Relaxed structures: P3221 SiO2(01-11) on P3121 AlAsO4(01-12)

2 cells of SiO2(01-11) on 1 of AlAsO4(01-12), with [2-1-10] along [2-1-10]; the film is strained by +3.2% and +1.7% in the plane and −0.6% along its normal. The learned potential PET-MAD placed the film on the substrate, for up to three pairs of terminations. DFT then relaxed up to 6 Å on each side of the interface, with the rest of the substrate held and the rest of the film rigid, and the same atoms of each slab alone.

The strained slab of P3221 SiO2(01-11) alone (72 O and 36 Si atoms), relaxed in r2SCAN+rVV10:
108
Lattice="4.9585 0 0 0 14.1191 0 0 0 32" pbc="T T F"
O 4.648 1.559 6.733
O 2.168 8.618 6.732
O 2.494 3.482 7.513
O 0.014 10.541 7.513
O 1.657 6.072 7.622
O 4.136 13.131 7.622
Si 3.925 2.742 7.687
Si 1.445 9.801 7.687
O 4.93 4.002 7.762
O 2.45 11.062 7.763
Si 4.689 0.485 8.015
Si 2.209 7.545 8.015
Si 1.44 4.542 8.161
Si 3.918 11.601 8.161
O 1.08 0.292 8.907
O 3.778 1.586 8.871
O 3.56 7.353 8.907
O 1.299 8.645 8.871
O 1.464 4.608 9.776
O 3.943 11.668 9.776
Si 1.33 0.32 10.539
Si 3.809 7.379 10.539
O 4.362 3.29 10.818
O 1.883 10.35 10.818
O 2.337 1.486 11.01
Si 0.362 4.584 10.981
O 4.406 5.929 10.958
O 4.816 8.546 11.011
Si 2.842 11.644 10.982
O 1.926 12.989 10.959
O 4.864 0.652 11.251
O 2.385 7.712 11.251
Si 3.832 1.899 11.481
Si 1.353 8.959 11.481
O 1.232 4.453 12.326
O 3.711 11.513 12.326
O 3.71 2.222 13.068
O 1.231 9.282 13.068
Si 1.346 4.702 13.919
Si 3.825 11.762 13.919
O 1.838 0.677 14.098
O 4.317 7.736 14.098
O 2.382 5.917 14.19
O 4.862 12.976 14.19
Si 2.757 1.995 14.348
Si 0.278 9.055 14.348
O 4.862 5.135 14.504
O 2.383 12.194 14.504
O 1.842 3.316 14.599
O 4.321 10.375 14.599
Si 3.824 6.348 14.776
Si 1.345 13.407 14.776
O 3.711 1.765 15.627
O 1.232 8.825 15.627
O 3.71 6.594 16.369
O 1.231 13.653 16.369
Si 3.825 2.014 17.22
Si 1.346 9.074 17.22
O 1.838 5.048 17.399
O 4.317 12.108 17.399
O 4.862 3.229 17.491
O 2.382 10.288 17.491
Si 2.757 6.367 17.649
Si 0.278 13.426 17.649
O 2.383 2.447 17.805
O 4.862 9.506 17.805
O 4.321 0.627 17.901
O 1.842 7.687 17.901
Si 1.345 3.659 18.077
Si 3.824 10.719 18.077
O 3.711 6.137 18.928
O 1.232 13.196 18.928
O 1.231 3.906 19.67
O 3.71 10.965 19.67
O 4.219 2.419 20.539
Si 3.883 6.442 20.502
O 1.74 9.479 20.539
Si 1.403 13.502 20.502
O 2.532 0.484 20.653
O 0.053 7.543 20.653
Si 0.288 3.595 20.918
Si 2.768 10.654 20.918
O 2.492 6.916 21.123
O 0.013 13.975 21.123
Si 3.872 1.042 21.357
O 4.384 5.032 21.424
Si 1.393 8.101 21.357
O 1.905 12.092 21.424
O 1.247 3.129 22.09
O 3.727 10.189 22.09
O 3.728 1.404 22.887
O 1.248 8.464 22.887
Si 4.077 5.292 23.369
O 4.278 6.849 23.443
Si 1.598 12.352 23.369
O 1.799 13.908 23.443
O 2.606 4.755 23.542
O 0.127 11.815 23.542
Si 1.52 3.554 23.643
Si 3.999 10.613 23.643
O 0.144 4.299 24.069
O 2.623 11.359 24.069
Si 2.834 0.91 24.221
Si 0.355 7.97 24.221
O 1.916 2.273 24.481
O 4.395 9.332 24.481
O 3.616 0.29 25.383
O 1.137 7.35 25.383
